Relaxed crystal structures

Sr3Ta4O12F2 (R-3m), relaxed in HSE06:
{"group": "R-3m", "cell": {"a": 7.523, "c": 18.008}, "sites": [["Sr", "9d", 0.5, 0, 0.5], ["Ta", "3b", 0, 0, 0.5], ["Ta", "9e", 0.5, 0, 0], ["O", "18h", 0.1208, 0.8792, 0.6891], ["O", "18h", 0.1275, 0.8725, 0.4403], ["F", "6c", 0, 0, 0.125]]}

Sr2DyTaO6 (P21/c), relaxed in HSE06:
{"group": "P2_1/c", "cell": {"a": 5.798, "b": 5.883, "c": 10.061, "beta": 125}, "sites": [["Sr", "4e", 0.2581, 0.0366, 0.7494], ["Dy", "2a", 0, 0, 0], ["Ta", "2d", 0.5, 0, 0.5], ["O", "4e", 0.1847, 0.0247, 0.2659], ["O", "4e", 0.2677, 0.6968, 0.041], ["O", "4e", 0.351, 0.2264, 0.0452]]}

CaTaO2N (Pnma), relaxed in HSE06:
{"group": "Pnma", "cell": {"a": 5.469, "b": 8.114, "c": 5.475}, "sites": [["Ca", "4c", 0.0085, 0.25, 1.0074], ["Ta", "4b", 0, 0, 0.5], ["N", "4c", 0.4939, 0.25, 0.0226], ["O", "8d", 0.3188, 0.0104, 0.6813]]}

CaTaO2N (Pna21), relaxed in HSE06:
{"group": "Pna2_1", "cell": {"a": 5.442, "b": 5.446, "c": 8.298}, "sites": [["Ca", "4a", 0.007, 0.0045, 0.26], ["Ta", "4a", 0.002, 0.4984, 0.0193], ["N", "4a", 0.4944, 0.0226, 0.2457], ["O", "4a", 0.3222, 0.6804, 0.0065], ["O", "4a", 0.6866, 0.316, 0.9848]]}
